Relaxed surfaces of Ge4Se9 (Pca21)

Miller indices refer to the conventional cell with roughly a = 17.8 Å, b = 7.0 Å, c = 12.1 Å. A slab's termination, or an adsorbate's site, needn't be the most stable one. Unless it was free, the lattice is the bulk crystal's, which may come from another functional.

A (010) slab with CO added as an adsorbate (CGe32OSe72), relaxed in HSE06+D4 with the first 52 atoms held:
106
Lattice="12.094 0 0 0 17.8417 0 0 0 27.2026" pbc="T T F"
Se 11.243 2.755 5.545
Se 5.196 6.166 5.545
Se 0.227 9.554 6.381
Se 6.274 17.208 6.381
Se 7.281 9.903 6.531
Se 0.839 13.395 6.465
Se 6.886 13.367 6.465
Se 1.234 16.859 6.531
Se 3.671 10.872 6.828
Se 9.718 15.891 6.828
Ge 11.964 0.906 6.957
Ge 5.917 8.015 6.957
Ge 11.813 11.492 7.185
Ge 5.766 15.27 7.185
Ge 5.824 11.515 7.532
Ge 11.871 15.247 7.532
Ge 11.713 3.781 7.637
Ge 5.666 5.14 7.637
Se 5.959 2.8 7.691
Se 12.006 6.121 7.691
Se 9.95 0.079 8.002
Se 3.903 8.842 8.002
Se 1.313 2.237 8.278
Se 7.36 6.684 8.278
Se 9.918 12.053 8.46
Se 3.871 14.71 8.46
Se 9.837 3.219 9.058
Se 3.79 5.702 9.058
Se 10.055 9.068 10.039
Se 5.819 11.536 9.954
Se 11.866 15.227 9.954
Se 4.008 17.695 10.039
Ge 6.026 2.587 10.097
Ge 12.073 6.333 10.097
Ge 11.299 12.954 10.186
Ge 5.252 13.808 10.186
Se 1.118 11.579 10.275
Se 7.165 15.184 10.275
Se 7.643 0.937 10.643
Se 1.596 7.984 10.643
Se 0.985 4.339 10.859
Se 7.032 4.582 10.859
Ge 11.15 3.016 11.016
Ge 5.103 5.904 11.016
Se 3.988 1.95 11.146
Se 10.035 6.97 11.146
Ge 0.003 9.667 11.12
Ge 6.05 17.096 11.12
Se 11.847 0.778 11.217
Se 5.8 8.142 11.217
Se 9.748 12.77 11.973
Se 3.701 13.993 11.973
Se 9.804 3.916 12.733
Se 3.712 5.047 12.713
Se 11.857 9.73 13.445
Se 4.015 10.824 13.525
Se 0.952 13.413 13.544
Se 5.811 17.034 13.459
Ge 0 0.726 13.579
Ge 6.051 8.21 13.568
Se 7.015 13.406 13.604
Ge 11.184 11.977 13.657
Ge 5.123 14.795 13.667
Se 10.044 15.947 13.716
Se 7.667 9.861 14.002
Se 1.609 16.923 14.084
Se 1.179 2.654 14.373
Ge 11.425 4.144 14.431
Ge 5.309 4.82 14.422
Se 7.192 6.271 14.371
Se 6.279 2.697 14.641
Ge 6.046 11.489 14.553
Se 10.086 0.228 14.731
Se 0.337 6.251 14.708
Se 4.027 8.761 14.667
Ge 0.021 15.266 14.652
Se 9.929 12.216 15.629
Se 3.796 14.59 15.598
Se 10.174 3.29 16.245
Se 4.082 5.685 16.245
Se 1.452 11.215 16.193
Se 10.227 8.941 16.537
Se 7.389 15.345 16.572
Se 4.185 17.737 16.664
Se 5.951 11.622 16.918
Ge 6.196 2.633 17.02
Ge 11.859 12.665 16.987
Se 0.109 14.987 17.022
Ge 0.134 6.298 17.094
Ge 5.566 13.93 17.052
Ge 0.112 2.578 17.227
Ge 6.134 6.363 17.209
Ge 0.129 9.793 17.551
Se 7.753 0.993 17.736
Se 10.038 6.914 17.689
Ge 6.227 17.056 17.684
Se 4.061 1.973 17.758
Se 0.582 0.613 18.007
Se 1.547 7.975 18.026
Se 6.644 8.314 17.999
Se 7.188 4.484 18.108
Se 1.151 4.446 18.167
Se 11.524 11.554 19.05
Se 4.85 14.392 19.241
C 5.657 16.22 19.443
O 5.677 16.736 20.5
